Relaxed structures: R-3 Pd20Te7(10-11) on P4/mbm Nb3B2(100)

2 cells of Pd20Te7(10-11) on 6 of Nb3B2(100), with [10-1-2] along [001]; the film is strained by +4.3% and −3.0% in the plane and −0.5% along its normal. The learned potential PET-MAD placed the film on the substrate, for up to three pairs of terminations. DFT then relaxed up to 6 Å on each side of the interface, with the rest of the substrate held and the rest of the film rigid, and the same atoms of each slab alone.

The strained slab of R-3 Pd20Te7(10-11) alone (80 Pd and 28 Te atoms), relaxed in r2SCAN+rVV10:
108
Lattice="9.867 0 0 0 12.39 0 0 0 28" pbc="T T F"
Te 5.932 6.131 6.832
Te 1.047 12.34 6.846
Te 0.883 4.606 7.131
Te 5.732 10.754 7.084
Pd 3.64 4.506 7.426
Pd 8.469 10.819 7.553
Pd 6.404 0.766 7.844
Pd 1.343 7.081 7.839
Pd 8.354 6.142 7.962
Pd 3.465 12.306 7.968
Pd 6.625 8.446 8.118
Pd 1.815 2.285 8.15
Pd 8.704 3.397 8.192
Pd 3.71 9.524 8.184
Pd 9.29 0.775 8.582
Te 4.434 2.325 8.644
Pd 4.234 6.881 8.555
Te 9.22 8.571 8.699
Pd 6.111 4.451 8.823
Pd 1.144 10.612 8.795
Pd 1.977 4.871 9.519
Pd 6.671 10.935 9.555
Pd 7.322 1.783 10.106
Pd 2.335 7.958 10.118
Pd 1.993 0.536 10.409
Pd 9.733 6.465 10.435
Pd 6.97 6.757 10.426
Pd 4.763 0.306 10.457
Pd 0.207 2.633 10.471
Pd 5.067 8.745 10.479
Te 3.067 10.481 10.647
Te 8.02 4.302 10.657
Pd 9.346 12.008 11.04
Pd 5.171 3.109 11.084
Pd 4.455 5.813 11.053
Pd 0.218 9.315 11.092
Pd 2.573 3.373 11.743
Pd 7.481 9.548 11.743
Te 1.984 6.019 11.94
Te 6.906 12.222 11.92
Pd 8.014 2.182 12.731
Pd 9.83 4.386 12.688
Pd 3.081 8.377 12.731
Pd 4.896 10.581 12.688
Te 0.849 1.526 12.793
Te 5.783 7.721 12.793
Pd 3.552 0.874 12.865
Pd 6.669 4.868 12.9
Pd 8.485 7.069 12.865
Pd 1.735 11.063 12.9
Te 4.683 3.196 13.679
Te 9.617 9.391 13.679
Pd 3.923 5.828 13.848
Pd 8.856 12.023 13.848
Pd 6.031 0.112 14.465
Pd 2.123 3.576 14.504
Pd 1.098 6.307 14.465
Pd 7.057 9.771 14.504
Te 8.549 5.073 14.939
Te 3.616 11.268 14.939
Pd 9.491 2.521 15.203
Pd 6.756 2.953 15.227
Pd 4.557 8.716 15.203
Pd 1.822 9.148 15.227
Pd 1.393 0.289 15.254
Pd 6.327 6.484 15.254
Pd 3.923 1.574 15.638
Pd 8.856 7.769 15.638
Pd 4.486 4.37 16.141
Pd 9.419 10.565 16.141
Te 7.959 0.609 16.188
Te 3.025 6.804 16.188
Pd 0.309 4.664 16.904
Pd 5.243 10.859 16.904
Te 1.906 2.598 16.996
Te 6.84 8.793 16.996
Pd 5.818 1.056 17.603
Pd 0.884 7.251 17.603
Pd 3.078 0.021 17.737
Pd 8.011 6.216 17.737
Pd 0.279 0.641 17.825
Pd 5.212 6.836 17.825
Pd 8.326 2.721 17.94
Pd 3.393 8.916 17.94
Te 6.178 4.253 18.081
Te 1.244 10.448 18.081
Pd 2.729 5.148 18.164
Pd 7.663 11.343 18.164
Pd 3.917 2.752 18.748
Pd 8.851 8.947 18.748
Pd 0.661 3.932 19.722
Pd 5.595 10.127 19.722
Te 4.715 0.34 19.971
Te 9.649 6.535 19.971
Pd 1.856 1.284 20.086
Pd 6.376 2.452 20.086
Pd 7.804 4.744 20.111
Pd 4.905 5.228 20.149
Pd 6.79 7.479 20.086
Pd 1.443 8.647 20.086
Pd 2.871 10.939 20.111
Pd 9.839 11.423 20.149
Te 9.062 1.752 20.39
Te 4.128 7.947 20.39
Pd 2.287 6.078 20.646
Pd 7.221 12.273 20.646
Te 2.986 3.59 21.132
Te 7.92 9.785 21.132

The interface (48 B, 72 Nb, 80 Pd and 28 Te atoms), relaxed in r2SCAN+rVV10:
228
Lattice="9.867 0 0 0 12.39 0 0 0 40.32" pbc="T T F"
B 3.284 2.503 6.835
B 6.573 2.503 6.835
B 9.862 2.503 6.835
B 3.284 8.698 6.835
B 6.573 8.698 6.835
B 9.862 8.698 6.835
Nb 1.642 4.107 7.072
Nb 4.931 4.107 7.072
Nb 8.22 4.107 7.072
Nb 1.642 10.302 7.072
Nb 4.931 10.302 7.072
Nb 8.22 10.302 7.072
Nb 1.642 1.064 7.834
Nb 4.931 1.064 7.834
Nb 8.22 1.064 7.834
Nb 1.642 7.259 7.834
Nb 4.931 7.259 7.834
Nb 8.22 7.259 7.834
B 3.288 5.501 8.364
B 6.577 5.501 8.364
B 9.866 5.501 8.364
B 3.288 11.696 8.364
B 6.577 11.696 8.364
B 9.866 11.696 8.364
Nb 0 3.086 9.035
Nb 3.289 3.086 9.035
Nb 6.578 3.086 9.035
Nb 0 9.281 9.035
Nb 3.289 9.281 9.035
Nb 6.578 9.281 9.035
B -0.001 0.643 9.612
B 3.288 0.643 9.612
B 6.577 0.643 9.612
B -0.001 6.838 9.612
B 3.288 6.838 9.612
B 6.577 6.838 9.612
Nb 1.645 5.101 10.112
Nb 4.934 5.101 10.112
Nb 8.223 5.101 10.112
Nb 1.645 11.296 10.112
Nb 4.934 11.296 10.112
Nb 8.223 11.296 10.112
Nb 1.645 1.97 10.968
Nb 4.934 1.97 10.968
Nb 8.223 1.97 10.968
Nb 1.645 8.165 10.968
Nb 4.934 8.165 10.968
Nb 8.223 8.165 10.968
B 0.001 3.756 11.456
B 3.29 3.756 11.456
B 6.579 3.756 11.456
B 0.001 9.951 11.456
B 3.29 9.951 11.456
B 6.579 9.951 11.456
Nb 0 0 12.076
Nb 3.289 0 12.076
Nb 6.578 0 12.076
Nb 0 6.195 12.076
Nb 3.289 6.195 12.076
Nb 6.578 6.195 12.076
B 0 2.443 12.73
B 3.289 2.443 12.73
B 6.578 2.443 12.73
B 0 8.639 12.73
B 3.289 8.639 12.73
B 6.578 8.639 12.73
Nb 1.652 4.202 13.188
Nb 4.934 4.202 13.193
Nb 8.221 4.203 13.187
Nb 1.644 10.395 13.191
Nb 4.932 10.391 13.196
Nb 8.216 10.393 13.193
Nb 1.644 1.108 14.046
Nb 4.925 1.097 14.049
Nb 8.216 1.1 14.034
Nb 1.653 7.302 14.055
Nb 4.939 7.304 14.083
Nb 8.223 7.307 14.052
B 0.014 5.542 14.509
B 3.306 5.527 14.535
B 6.578 5.535 14.523
B 3.281 11.719 14.526
B 6.56 11.714 14.525
B 9.853 11.73 14.51
Nb 0.002 3.072 15.163
Nb 3.299 3.073 15.203
Nb 6.574 3.06 15.175
Nb -0.001 9.27 15.17
Nb 3.289 9.265 15.207
Nb 6.576 9.261 15.223
B 6.549 0.639 15.845
B 9.853 0.657 15.839
B 3.279 0.651 15.864
B 3.308 6.849 15.896
B 0.013 6.862 15.852
B 6.585 6.859 15.891
Nb 1.656 5.139 16.227
Nb 8.246 5.133 16.223
Nb 1.619 11.34 16.233
Nb 8.197 11.34 16.25
Nb 4.956 5.128 16.282
Nb 4.915 11.309 16.272
Nb 4.924 1.937 17.102
Nb 8.2 1.927 17.058
Nb 1.618 1.957 17.108
Nb 1.648 8.143 17.117
Nb 8.243 8.161 17.131
Nb 4.929 8.155 17.225
B 6.642 3.809 17.427
B 0.007 3.861 17.417
B 9.846 10.044 17.413
B 3.241 10.016 17.518
B 3.318 3.776 17.592
B 6.588 9.997 17.612
Nb 9.812 0.111 18.329
Nb 6.762 6.115 18.341
Nb 3.214 0.021 18.354
Nb 6.514 0.026 18.356
Nb 3.263 6.152 18.367
Nb 0.013 6.291 18.357
Pd 8.331 3.892 18.893
Pd 1.553 4.222 18.882
Pd 1.506 10.307 18.893
Pd 5.145 4.068 18.95
Pd 4.826 10.383 18.996
Pd 8.359 10.363 18.958
Pd 3.256 2.317 19.51
Pd 6.672 8.491 19.596
Pd 3.09 8.356 19.805
Pd 0.594 2.085 20.049
Pd 7.915 1.323 20.092
Te 5.107 6.552 20.518
Pd 8.53 6.745 20.586
Pd 1.51 6.237 20.776
Te 5.54 2.227 20.948
Te 0.349 8.715 20.871
Pd 6.613 11.305 20.91
Te 1.349 12.162 20.924
Pd 3.973 0.123 21.007
Pd 6.95 4.66 21.079
Te 9.558 4.258 21.398
Te 4.277 10.026 21.729
Pd 2.737 2.798 22.133
Pd 7.819 9.08 22.176
Pd 0.183 1.735 22.805
Pd 2.403 8.329 22.775
Pd 7.398 2.233 22.858
Pd 5.135 3.997 22.935
Pd 5.186 7.889 22.927
Pd 0.501 10.466 22.906
Te 8.178 12.024 22.983
Te 3.138 5.682 23.066
Pd 9.767 7.123 23.255
Pd 4.873 1.078 23.495
Pd 5.939 10.63 23.644
Pd 0.926 4.349 23.678
Pd 7.903 4.928 23.945
Pd 3.104 11.156 23.99
Te 2.34 1.357 24.329
Te 7.361 7.513 24.304
Pd 3.398 3.776 25.122
Pd 5.214 5.98 25.079
Pd 8.332 9.972 25.122
Pd 0.281 12.175 25.079
Te 6.1 3.121 25.184
Te 1.167 9.316 25.184
Pd 6.987 0.268 25.292
Pd 8.803 2.468 25.256
Pd 2.053 6.463 25.292
Pd 3.87 8.663 25.256
Te 0.067 4.79 26.07
Te 5.001 10.985 26.07
Pd 4.24 1.228 26.239
Pd 9.174 7.423 26.239
Pd 1.416 1.706 26.856
Pd 7.375 5.17 26.895
Pd 6.349 7.901 26.856
Pd 2.441 11.365 26.895
Te 8.867 0.473 27.33
Te 3.934 6.668 27.33
Pd 6.644 1.884 27.645
Pd 4.875 4.116 27.595
Pd 2.14 4.548 27.619
Pd 1.711 8.079 27.645
Pd 9.809 10.311 27.595
Pd 7.074 10.743 27.619
Pd 9.174 3.169 28.029
Pd 4.241 9.364 28.029
Pd 9.737 5.964 28.532
Pd 4.803 12.159 28.532
Te 3.343 2.203 28.579
Te 8.276 8.398 28.579
Pd 0.627 0.064 29.295
Pd 5.561 6.259 29.295
Te 7.158 4.192 29.387
Te 2.224 10.387 29.387
Pd 1.202 2.651 29.994
Pd 6.136 8.845 29.994
Pd 8.329 1.615 30.129
Pd 3.396 7.81 30.129
Pd 5.53 2.235 30.216
Pd 0.597 8.43 30.216
Pd 3.711 4.315 30.332
Pd 8.644 10.51 30.332
Te 1.562 5.848 30.472
Te 6.496 12.043 30.472
Pd 3.047 0.548 30.555
Pd 7.98 6.743 30.555
Pd 9.168 4.347 31.139
Pd 4.235 10.542 31.139
Pd 5.913 5.527 32.113
Pd 0.979 11.722 32.113
Te 0.1 1.934 32.362
Te 5.033 8.129 32.362
Pd 8.122 0.143 32.502
Pd 5.223 0.628 32.541
Pd 7.108 2.879 32.477
Pd 1.76 4.047 32.477
Pd 3.189 6.338 32.502
Pd 0.29 6.823 32.541
Pd 2.174 9.074 32.477
Pd 6.694 10.242 32.477
Te 4.446 3.347 32.782
Te 9.38 9.542 32.782
Pd 2.605 1.477 33.038
Pd 7.538 7.672 33.038
Te 8.237 5.185 33.524
Te 3.304 11.38 33.524

The interface (48 B, 72 Nb, 80 Pd and 28 Te atoms), relaxed in r2SCAN+rVV10:
228
Lattice="9.867 0 0 0 12.39 0 0 0 40.32" pbc="T T F"
B 3.284 2.503 6.699
B 6.573 2.503 6.699
B 9.862 2.503 6.699
B 3.284 8.698 6.699
B 6.573 8.698 6.699
B 9.862 8.698 6.699
Nb 1.642 4.107 6.935
Nb 4.931 4.107 6.935
Nb 8.22 4.107 6.935
Nb 1.642 10.302 6.935
Nb 4.931 10.302 6.935
Nb 8.22 10.302 6.935
Nb 1.642 1.064 7.698
Nb 4.931 1.064 7.698
Nb 8.22 1.064 7.698
Nb 1.642 7.259 7.698
Nb 4.931 7.259 7.698
Nb 8.22 7.259 7.698
B 3.288 5.501 8.228
B 6.577 5.501 8.228
B 9.866 5.501 8.228
B 3.288 11.696 8.228
B 6.577 11.696 8.228
B 9.866 11.696 8.228
Nb 0 3.086 8.899
Nb 3.289 3.086 8.899
Nb 6.578 3.086 8.899
Nb 0 9.281 8.899
Nb 3.289 9.281 8.899
Nb 6.578 9.281 8.899
B -0.001 0.643 9.476
B 3.288 0.643 9.476
B 6.577 0.643 9.476
B -0.001 6.838 9.476
B 3.288 6.838 9.476
B 6.577 6.838 9.476
Nb 1.645 5.101 9.976
Nb 4.934 5.101 9.976
Nb 8.223 5.101 9.976
Nb 1.645 11.296 9.976
Nb 4.934 11.296 9.976
Nb 8.223 11.296 9.976
Nb 1.645 1.97 10.832
Nb 4.934 1.97 10.832
Nb 8.223 1.97 10.832
Nb 1.645 8.165 10.832
Nb 4.934 8.165 10.832
Nb 8.223 8.165 10.832
B 0.001 3.756 11.32
B 3.29 3.756 11.32
B 6.579 3.756 11.32
B 0.001 9.951 11.32
B 3.29 9.951 11.32
B 6.579 9.951 11.32
Nb 0 0 11.94
Nb 3.289 0 11.94
Nb 6.578 0 11.94
Nb 0 6.195 11.94
Nb 3.289 6.195 11.94
Nb 6.578 6.195 11.94
B 0 2.443 12.594
B 3.289 2.443 12.594
B 6.578 2.443 12.594
B 0 8.639 12.594
B 3.289 8.639 12.594
B 6.578 8.639 12.594
Nb 8.223 4.207 13.05
Nb 1.649 4.201 13.054
Nb 4.929 4.21 13.055
Nb 1.647 10.393 13.066
Nb 4.93 10.393 13.059
Nb 8.226 10.396 13.057
Nb 1.648 1.097 13.91
Nb 4.931 1.098 13.911
Nb 8.225 1.1 13.893
Nb 1.648 7.295 13.94
Nb 4.925 7.312 13.922
Nb 8.224 7.306 13.904
B -0.001 5.533 14.381
B 3.287 5.543 14.405
B 6.565 5.547 14.38
B 0.012 11.722 14.39
B 3.289 11.715 14.409
B 6.575 11.723 14.378
Nb 0.006 3.067 15.014
Nb 3.294 3.079 15.037
Nb 6.567 3.072 15.02
Nb 6.574 9.268 15.028
Nb 0.01 9.259 15.07
Nb 3.283 9.266 15.098
B 3.301 0.645 15.726
B 0 0.654 15.71
B 6.576 0.66 15.7
B 0.005 6.843 15.749
B 6.572 6.87 15.728
B 3.271 6.866 15.761
Nb 1.63 5.112 16.141
Nb 8.203 5.146 16.075
Nb 4.934 5.164 16.139
Nb 4.941 11.325 16.132
Nb 8.228 11.332 16.102
Nb 1.653 11.329 16.16
Nb 1.652 1.929 16.924
Nb 8.225 1.966 16.935
Nb 4.927 1.968 16.965
Nb 8.229 8.147 16.952
Nb 4.936 8.152 17.009
Nb 1.628 8.137 17.065
B 6.576 3.874 17.21
B 3.315 3.835 17.306
B 9.828 3.755 17.31
B 6.616 9.988 17.302
B 9.846 10.061 17.354
B 3.292 10.007 17.483
Nb 6.638 12.387 18.15
Nb 9.839 0.14 18.249
Nb 9.845 5.998 18.199
Nb 3.27 0.071 18.282
Nb 6.607 6.381 18.267
Nb 3.153 5.918 18.381
Pd 5.249 4.135 18.848
Pd 7.991 4.08 18.757
Pd 8.208 10.211 18.813
Pd 5.12 10.375 18.81
Pd 1.502 10.389 18.884
Pd 0.373 2.809 19.199
Pd 2.954 2.879 19.174
Pd 3.379 8.48 19.329
Pd 8.406 7.689 19.836
Pd 7.982 1.476 19.852
Te 5.272 1.694 19.979
Te 1.183 7.462 20.128
Pd 5.861 8.081 20.299
Pd 1.739 0.727 20.411
Pd 1.653 4.817 20.707
Pd 6.939 5.501 20.933
Te 4.355 5.805 20.941
Te 9.474 11.456 20.936
Pd 6.572 11.6 20.871
Te 4.069 10.473 21.239
Te 8.763 3.688 21.471
Pd 0.232 9.056 21.994
Pd 9.375 6.285 22.091
Pd 4.122 0.752 22.164
Pd 6.264 2.929 22.186
Pd 3.633 8.059 22.187
Pd 8.621 1.106 22.484
Te 2.247 2.619 22.455
Te 7.5 8.176 22.549
Pd 1.897 11.249 22.486
Pd 8.112 10.708 23.099
Pd 3.969 4.443 23.152
Te 6.422 0.377 23.696
Pd 0.194 4.137 23.715
Te 1.645 6.666 23.705
Pd 5.085 10.409 23.658
Pd 0.807 1.34 24.225
Pd 5.556 7.551 24.198
Pd 3.209 0.077 24.631
Pd 8.142 6.272 24.631
Pd 4.979 2.314 24.688
Pd 7.715 2.744 24.667
Pd 0.045 8.509 24.688
Pd 2.781 8.939 24.667
Te 5.917 4.869 24.955
Te 0.984 11.064 24.955
Pd 2.477 3.383 25.382
Pd 3.506 6.113 25.432
Pd 7.411 9.578 25.382
Pd 8.439 12.308 25.432
Pd 0.675 5.634 26.04
Pd 5.608 11.829 26.04
Te 9.79 2.996 26.214
Te 4.856 9.191 26.214
Pd 1.048 0.666 27.032
Pd 7.797 4.657 26.989
Pd 5.981 6.861 27.032
Pd 2.864 10.852 26.989
Te 3.75 1.322 27.094
Te 8.683 7.517 27.094
Pd 6.453 1.974 27.166
Pd 4.636 4.175 27.202
Pd 1.519 8.169 27.166
Pd 9.57 10.37 27.202
Te 2.65 5.847 27.98
Te 7.584 12.042 27.98
Pd 1.89 3.214 28.149
Pd 6.823 9.409 28.149
Pd 8.986 2.649 28.685
Pd 4.053 8.844 28.685
Pd 0.166 5.359 28.897
Pd 5.099 11.554 28.897
Te 6.524 3.962 29.221
Te 1.591 10.157 29.221
Pd 2.582 0.298 29.396
Pd 7.515 6.493 29.396
Pd 4.365 2.529 29.497
Pd 4.721 6.075 29.527
Pd 9.299 8.724 29.497
Pd 9.655 12.27 29.527
Pd 6.979 1.252 30.005
Pd 2.045 7.447 30.005
Te 1.019 2.183 30.537
Te 5.953 8.378 30.537
Pd 2.541 4.578 30.57
Pd 7.474 10.773 30.57
Pd 8.35 4.111 31.026
Pd 3.416 10.306 31.026
Te 4.735 0.431 31.193
Te 9.668 6.626 31.193
Pd 6.204 5.837 31.902
Pd 1.27 12.032 31.902
Pd 8.922 1.364 32.007
Pd 3.988 7.559 32.007
Pd 3.115 2.25 32.141
Pd 5.914 2.928 32.072
Pd 8.048 8.445 32.141
Pd 0.981 9.123 32.072
Pd 0.699 3.722 32.686
Pd 5.633 9.917 32.686
Pd 6.653 0.136 32.824
Te 3.916 4.791 32.786
Pd 1.719 6.331 32.824
Te 8.85 10.986 32.786
Pd 8.589 5.741 33.296
Pd 3.655 11.936 33.296
Te 8.018 3.183 33.667
Te 3.084 9.378 33.667

The strained slab of R-3 Pd20Te7(10-11) alone (80 Pd and 28 Te atoms), relaxed in r2SCAN+rVV10:
108
Lattice="9.867 0 0 0 12.39 0 0 0 28" pbc="T T F"
Pd 6.465 9.751 6.813
Te 5.633 1.841 6.922
Te 0.424 7.394 7.146
Pd 9.177 4.96 7.313
Pd 6.44 4.297 7.423
Te 4.066 10.54 7.388
Pd 8.202 2.09 7.5
Pd 7.02 7.089 7.643
Pd 2.985 8.099 7.622
Pd 1.374 10.327 7.559
Te 9.167 11.963 7.784
Te 4.497 5.94 7.977
Pd 3.767 3.371 8.14
Pd 8.762 9.272 8.173
Pd 1.818 5.555 8.627
Pd 4.292 0.432 8.761
Pd 0.805 2.986 8.8
Pd 6.817 11.419 8.954
Pd 5.41 8.886 9.105
Pd 1.325 0.158 9.339
Te 8.236 3.923 9.446
Pd 9.062 6.61 9.577
Pd 6.005 2.492 9.656
Pd 1.151 8.643 9.728
Pd 3.066 10.53 9.781
Pd 8.591 1.132 10.049
Pd 6.27 5.785 9.964
Pd 3.632 7.248 10.174
Te 2.81 2.114 10.295
Te 7.619 8.637 10.501
Pd 9.188 10.825 10.524
Pd 3.783 4.52 10.706
Te 6.423 0.38 11.246
Te 1.444 6.531 11.235
Pd 0.161 4.236 11.297
Pd 5.15 10.457 11.345
Pd 0.718 1.47 11.831
Pd 5.623 7.663 11.904
Pd 3.179 0.148 12.208
Pd 7.685 2.815 12.244
Pd 8.113 6.343 12.208
Pd 2.752 9.01 12.244
Pd 4.949 2.386 12.265
Pd 0.016 8.581 12.265
Te 5.888 4.94 12.532
Te 0.955 11.135 12.532
Pd 2.448 3.455 12.959
Pd 3.476 6.185 13.009
Pd 7.381 9.65 12.959
Pd 8.41 12.38 13.009
Pd 0.645 5.706 13.617
Pd 5.579 11.901 13.617
Te 9.761 3.067 13.791
Te 4.827 9.262 13.791
Pd 1.018 0.737 14.609
Pd 7.768 4.729 14.566
Pd 5.952 6.932 14.609
Pd 2.834 10.924 14.566
Te 3.72 1.393 14.671
Pd 6.423 2.046 14.743
Te 8.654 7.588 14.671
Pd 1.49 8.241 14.743
Pd 4.607 4.246 14.779
Pd 9.54 10.441 14.779
Te 2.621 5.919 15.557
Te 7.554 12.114 15.557
Pd 1.861 3.286 15.726
Pd 6.794 9.481 15.726
Pd 8.957 2.721 16.262
Pd 4.023 8.916 16.262
Pd 0.136 5.431 16.474
Pd 5.07 11.626 16.474
Te 6.495 4.033 16.798
Te 1.561 10.228 16.798
Pd 2.552 0.37 16.973
Pd 7.486 6.565 16.973
Pd 4.336 2.601 17.074
Pd 4.692 6.146 17.104
Pd 9.269 8.796 17.074
Pd 9.626 12.341 17.104
Pd 6.949 1.323 17.582
Pd 2.016 7.518 17.582
Te 0.99 2.255 18.114
Pd 2.511 4.65 18.147
Te 5.923 8.45 18.114
Pd 7.445 10.845 18.147
Pd 8.32 4.182 18.603
Pd 3.387 10.377 18.603
Te 4.705 0.503 18.77
Te 9.639 6.698 18.77
Pd 6.174 5.909 19.479
Pd 1.241 12.104 19.479
Pd 8.892 1.436 19.584
Pd 5.885 2.999 19.648
Pd 3.959 7.631 19.584
Pd 0.951 9.194 19.648
Pd 3.085 2.321 19.718
Pd 8.019 8.516 19.718
Pd 0.67 3.794 20.263
Pd 5.603 9.989 20.263
Pd 6.623 0.208 20.401
Te 3.887 4.862 20.363
Pd 1.69 6.403 20.401
Te 8.82 11.057 20.363
Pd 8.559 5.813 20.873
Pd 3.626 12.008 20.873
Te 7.989 3.255 21.244
Te 3.055 9.45 21.244
